Relaxed structures: I4/mmm SrGa4(112) on Pm-3m CsAu(110)

2 cells of SrGa4(112) on 3 of CsAu(110), with [11-1] along [1-10]; the film is strained by +1.4% and −3.5% in the plane and +1.0% along its normal. The learned potential PET-MAD placed the film on the substrate, for up to three pairs of terminations. DFT then relaxed up to 6 Å on each side of the interface, with the rest of the substrate held and the rest of the film rigid, and the same atoms of each slab alone.

The interface (24 Au, 24 Cs, 40 Ga and 10 Sr atoms), relaxed in r2SCAN+rVV10:
98
Lattice="0 5.9535 0 -12.6293 0 0 0 0 50.4" pbc="T T F"
Cs -12.627 2.978 7.527
Cs -8.417 2.978 7.527
Cs -4.208 2.978 7.527
Au -10.528 0.001 7.709
Au -6.318 0.001 7.709
Au -2.108 0.001 7.709
Au -10.528 2.978 10.486
Au -6.319 2.978 10.486
Au -2.109 2.978 10.486
Cs -8.42 0.001 10.581
Cs -4.211 0.001 10.581
Cs -0.001 0.001 10.581
Au -10.524 0 13.503
Au -6.315 0 13.503
Au -2.105 0 13.503
Cs -8.419 2.977 13.503
Cs -4.21 2.977 13.503
Cs 0 2.977 13.503
Cs -8.419 0 16.48
Cs -4.21 0 16.48
Cs 0 0 16.48
Au -10.524 2.977 16.48
Au -6.315 2.977 16.48
Au -2.105 2.977 16.48
Au -10.524 0 19.456
Au -6.315 0 19.456
Au -2.105 0 19.456
Cs -8.419 2.977 19.456
Cs -4.21 2.977 19.456
Cs 0 2.977 19.456
Cs -8.419 0 22.433
Cs -4.21 0 22.433
Cs 0 0 22.433
Au -10.524 2.977 22.433
Au -6.315 2.977 22.433
Au -2.105 2.977 22.433
Au -10.544 5.926 25.275
Au -6.27 5.924 25.272
Cs -8.409 2.924 25.381
Au -2.095 5.947 25.427
Cs -4.195 2.946 25.488
Cs -0.003 2.95 25.471
Cs -8.387 5.794 28.061
Cs -12.438 5.819 28.328
Cs -4.346 5.809 28.336
Au -2.085 2.907 28.481
Au -9.74 2.728 29.096
Au -6.938 2.727 29.086
Ga -11.527 2.605 30.905
Ga -5.134 2.607 30.892
Sr -2.016 3.769 31.5
Ga -9.696 0.83 31.597
Ga -6.961 0.83 31.587
Ga -3.365 0.83 31.598
Ga -0.662 0.829 31.609
Sr -8.327 3.817 31.666
Ga -11.492 4.932 31.956
Ga -5.166 4.932 31.958
Ga -8.322 1.319 33.81
Ga -2.014 1.354 33.806
Ga -10.035 5.394 34.212
Ga -6.617 5.391 34.217
Ga -3.702 5.394 34.198
Ga -0.322 5.394 34.203
Sr -11.481 2.427 34.293
Sr -5.171 2.424 34.289
Ga -8.329 3.547 34.897
Ga -2.015 3.558 34.888
Ga -11.476 5.823 36.409
Ga -5.161 5.823 36.409
Sr -8.327 0.936 37.025
Sr -2.013 0.936 37.025
Ga -9.866 3.912 37.029
Ga -6.784 3.916 37.021
Ga -3.551 3.912 37.029
Ga -0.47 3.916 37.021
Ga -11.493 2.004 37.642
Ga -5.179 2.004 37.642
Ga -8.324 4.222 39.159
Ga -2.009 4.222 39.159
Sr -11.485 5.344 39.647
Sr -5.171 5.344 39.647
Ga -10.018 2.372 39.817
Ga -6.634 2.369 39.82
Ga -3.704 2.372 39.817
Ga -0.32 2.369 39.82
Ga -8.33 0.492 40.247
Ga -2.016 0.492 40.247
Ga -11.483 2.819 42.109
Ga -5.168 2.819 42.109
Ga -9.684 1.001 42.492
Ga -6.969 1 42.487
Ga -3.369 1.001 42.492
Ga -0.654 1 42.487
Sr -8.327 3.989 42.507
Sr -2.012 3.989 42.507
Ga -11.484 5.237 42.896
Ga -5.17 5.237 42.896

The strained slab of I4/mmm SrGa4(112) alone (40 Ga and 10 Sr atoms), relaxed in r2SCAN+rVV10:
50
Lattice="0 5.9535 0 -12.6293 0 0 0 0 25.6" pbc="T T F"
Ga -11.47 2.477 6.899
Ga -5.155 2.477 6.899
Ga -9.668 0.742 7.301
Ga -6.958 0.742 7.303
Ga -3.353 0.742 7.301
Ga -0.643 0.742 7.303
Sr -8.312 3.717 7.302
Sr -1.998 3.717 7.302
Ga -11.47 4.861 7.692
Ga -5.156 4.861 7.692
Ga -8.315 1.278 9.552
Ga -2 1.278 9.552
Ga -9.998 5.339 9.971
Ga -6.633 5.338 9.973
Ga -3.684 5.339 9.971
Ga -0.318 5.338 9.973
Sr -11.473 2.378 10.168
Sr -5.158 2.378 10.168
Ga -8.318 3.487 10.653
Ga -2.004 3.487 10.653
Ga -11.47 5.723 12.184
Ga -5.155 5.723 12.184
Sr -8.322 0.836 12.8
Sr -2.007 0.836 12.8
Ga -9.86 3.811 12.803
Ga -6.779 3.815 12.795
Ga -3.545 3.811 12.803
Ga -0.464 3.815 12.795
Ga -11.488 1.903 13.416
Ga -5.173 1.903 13.416
Ga -8.318 4.122 14.933
Ga -2.003 4.122 14.933
Sr -11.48 5.243 15.422
Sr -5.165 5.243 15.422
Ga -10.013 2.272 15.591
Ga -6.629 2.269 15.594
Ga -3.698 2.272 15.591
Ga -0.314 2.269 15.594
Ga -8.325 0.391 16.022
Ga -2.01 0.391 16.022
Ga -11.477 2.719 17.883
Ga -5.163 2.719 17.883
Ga -9.678 0.9 18.266
Ga -6.963 0.9 18.262
Ga -3.363 0.9 18.266
Ga -0.648 0.9 18.262
Sr -8.321 3.888 18.281
Sr -2.007 3.888 18.281
Ga -11.479 5.137 18.67
Ga -5.164 5.137 18.67
